Relaxed point defects in SnGe3 (P-4m2)

Each is one defect in a periodic cell, named by the atoms that it adds and removes. Nearby atoms may have rearranged, and its site needn't be the most stable one. Unless it was free, the lattice is the bulk crystal's, which may come from another functional.

Mo in place of one Sn atom (Ge36MoSn11, net moment 2 μB), relaxed in PBEsol:
48
Lattice="-4.1664 -8.3328 -5.9189 8.3328 -4.1664 -5.9189 -8.3328 8.3328 23.6758" pbc="T T T"
Ge 2.085 -10.418 -8.876
Ge 2.045 -8.334 -7.495
Sn -0.085 -8.335 -5.933
Sn 4.14 -8.326 -5.91
Ge -0.008 -6.256 -4.335
Ge 4.167 -6.243 -4.32
Ge -2.088 -6.253 -2.956
Ge 2.075 -6.249 -2.962
Ge -2.103 -4.165 -1.582
Ge 2.058 -4.161 -1.592
Sn 4.144 -4.153 -0.005
Sn -0.014 -4.099 0.011
Ge -4.162 -6.25 1.591
Ge 0.005 -6.224 1.584
Ge 4.159 -2.073 1.589
Ge -0.001 -1.929 1.554
Ge -2.074 -6.247 2.964
Ge -2.078 -2.079 2.964
Ge 2.081 -2.079 2.963
Ge -6.246 -4.165 4.334
Ge -2.07 -4.163 4.341
Ge -2.099 0.002 4.341
Ge 2.09 0 4.343
Sn -8.325 -4.164 5.925
Sn -4.162 -4.163 5.919
Sn -0.007 0.002 5.919
Ge -4.165 -2.07 7.494
Ge 0.004 -2.085 7.505
Ge -6.239 -2.082 8.878
Ge -2.087 -2.091 8.872
Ge -2.085 2.085 8.876
Ge -2.07 -0.006 10.241
Ge -6.232 0 10.253
Sn -4.143 -0.067 11.845
Sn -8.314 -0.007 11.841
Ge -4.169 -2.232 13.392
Ge -8.33 -2.089 13.43
Ge -4.163 2.057 13.419
Ge -0.001 2.069 13.408
Ge -6.245 2.078 14.797
Ge -2.076 2.08 14.796
Ge -10.579 -0.004 16.197
Ge -6.2 4.164 16.172
Ge -1.934 4.165 16.195
Sn -8.308 4.153 17.743
Sn -4.087 4.162 17.754
Mo -0.007 4.168 17.755
Ge -6.259 6.25 20.708

Mo in place of one Ge atom (Ge35MoSn12, net moment 2 μB), relaxed in PBEsol:
48
Lattice="-4.1664 -8.3328 -5.9189 8.3328 -4.1664 -5.9189 -8.3328 8.3328 23.6758" pbc="T T T"
Ge 2.025 -10.418 -8.878
Ge 2.085 -8.334 -7.503
Sn 0.011 -8.318 -5.899
Ge 0.023 -6.247 -4.266
Ge 4.204 -6.247 -4.343
Mo -2.087 -6.25 -2.97
Ge 2.138 -6.253 -2.961
Ge -2.082 -4.151 -1.654
Ge 2.09 -4.173 -1.58
Sn -4.146 -4.166 -0.015
Sn -0.014 -4.162 -0.016
Ge -4.164 -6.252 1.573
Ge -0.007 -6.253 1.567
Ge 0.017 -2.082 1.579
Ge 4.176 -2.085 1.59
Ge -2.085 -6.251 2.95
Ge -2.059 -2.081 2.958
Ge 2.094 -2.129 2.96
Ge -6.244 -4.167 4.333
Ge -2.084 -4.167 4.325
Ge -2.081 0 4.333
Ge 2.08 -0.015 4.267
Sn -4.163 -4.168 5.918
Sn -0.012 -4.166 5.921
Sn -4.159 -0.001 5.924
Sn 0.015 -0.007 5.907
Sn 4.151 -0.007 5.897
Ge -4.161 -2.086 7.508
Ge -0.006 -2.084 7.509
Ge -6.256 -2.082 8.861
Ge -2.085 -2.082 8.891
Ge -2.073 2.078 8.882
Ge -6.258 -0.027 10.259
Ge -2.078 -0.002 10.267
Sn -4.169 -0.016 11.845
Sn -4.167 -4.145 11.851
Ge -8.38 -2.079 13.427
Ge -4.172 2.083 13.418
Ge -0.012 2.086 13.427
Ge -4.196 -2.079 13.486
Ge -6.252 2.081 14.797
Ge -2.092 2.132 14.797
Ge -10.411 0.005 16.191
Ge -6.251 4.168 16.167
Ge -2.088 4.194 16.178
Sn -8.326 4.152 17.773
Sn -4.174 4.173 17.757
Ge -6.276 6.252 20.737
